Relaxed crystal structures

CuAl3Te5 (C2221), relaxed in r2SCAN+rVV10:
{"group": "C222_1", "cell": {"a": 5.95, "b": 29.512, "c": 6.019}, "sites": [["Cu", "4b", 0, 0.0521, 0.25], ["Al", "4b", 0, 0.4498, 0.25], ["Al", "4b", 0, 0.8558, 0.25], ["Al", "4b", 0, 0.2508, 0.25], ["Te", "4a", 0.237, 0, 0], ["Te", "8c", 0.2655, 0.1024, 0.4818], ["Te", "8c", 0.2605, 0.1961, 0.015]]}

Cu2Al4Te7 (C2), relaxed in r2SCAN+rVV10:
{"group": "C2", "cell": {"a": 13.322, "b": 6.021, "c": 9.417, "beta": 98.38}, "sites": [["Al", "4c", 0.2121, 0.5, 0.1452], ["Al", "4c", 0.432, -0.0045, 0.2871], ["Cu", "4c", 0.6419, 0.508, 0.4231], ["Te", "4c", 0.0688, 0.2378, 0.2035], ["Te", "4c", 0.285, 0.7523, 0.3633], ["Te", "2b", 0, 0.7645, 0.5], ["Te", "4c", 0.8649, 0.7667, 0.0693]]}

Cu2Zn2Al4Te9 (C2), relaxed in r2SCAN+rVV10:
{"group": "C2", "cell": {"a": 13.492, "b": 5.979, "c": 12.751, "beta": 109.2}, "sites": [["Al", "4c", 0.8313, 0.4946, 0.1088], ["Zn", "4c", 0.6617, 0.0113, 0.2219], ["Al", "4c", 0.501, 0.5, 0.3327], ["Cu", "4c", 0.3339, -0.0023, 0.4472], ["Te", "4c", -0.0019, 0.2379, 0.1572], ["Te", "4c", 0.8301, 0.7443, 0.2804], ["Te", "4c", 0.6692, 0.2538, 0.3934], ["Te", "2b", 0, 0.2558, 0.5], ["Te", "4c", 0.1553, 0.7646, 0.0496]]}

Cu2Zn2Al4Te9 (P1), relaxed in r2SCAN+rVV10:
{"group": "P1", "cell": {"a": 7.364, "b": 12.677, "c": 5.994, "alpha": 76.29, "beta": 66.02, "gamma": 95.21}, "sites": [["Al", "1a", 0.444, 0.111, 0.222], ["Al", "1a", 0.903, 0.2259, 0.4342], ["Cu", "1a", 0.3346, 0.3303, 0.6756], ["Zn", "1a", 0.7828, 0.4541, 0.8786], ["Zn", "1a", 0.2251, 0.5614, 0.1045], ["Al", "1a", 0.6742, 0.6775, 0.3347], ["Cu", "1a", 0.1131, 0.7926, 0.5503], ["Al", "1a", 0.5629, 0.8958, 0.7509], ["Te", "1a", 0.1662, 0.1619, 0.0755], ["Te", "1a", 0.6137, 0.2834, 0.304], ["Te", "1a", 0.0678, 0.3926, 0.5277], ["Te", "1a", 0.4972, 0.5012, 0.7397], ["Te", "1a", 0.9514, 0.6243, 0.9577], ["Te", "1a", 0.386, 0.7324, 0.1966], ["Te", "1a", 0.8542, 0.8503, 0.3842], ["Te", "1a", 0.2652, 0.9534, 0.656], ["Te", "1a", 0.7431, 0.0564, 0.8616]]}

Cu2Zn2Al4Te9 (C2), relaxed in r2SCAN+rVV10:
{"group": "C2", "cell": {"a": 17.882, "b": 6.059, "c": 9.453, "beta": 108.32}, "sites": [["Al", "4c", 0.0529, 0.5, 0.3306], ["Cu", "4c", 0.109, -0.0111, 0.6703], ["Al", "4c", 0.162, 0.502, -0.0015], ["Zn", "4c", 0.2216, 0.0049, 0.3334], ["Te", "4c", 0.1045, 0.2361, 0.1586], ["Te", "4c", 0.1644, 0.7538, 0.5016], ["Te", "4c", 0.2196, 0.2419, 0.8316], ["Te", "4c", 0.0524, 0.7638, 0.8409], ["Te", "2b", 0, 0.2353, 0.5]]}

Cu2Zn2Al4Te9 (C2), relaxed in r2SCAN+rVV10:
{"group": "C2", "cell": {"a": 13.344, "b": 6.005, "c": 12.743, "beta": 107.74}, "sites": [["Zn", "4c", 0.8314, 0.5, 0.1039], ["Al", "4c", 0.6657, 0.0214, 0.2196], ["Al", "4c", 0.5023, 0.5174, 0.3325], ["Cu", "4c", 0.3335, 0.0121, 0.4438], ["Te", "4c", 0.0033, 0.2491, 0.1591], ["Te", "4c", 0.8339, 0.758, 0.279], ["Te", "4c", 0.6702, 0.2618, 0.3941], ["Te", "2b", 0, 0.2708, 0.5], ["Te", "4c", 0.1559, 0.774, 0.0521]]}
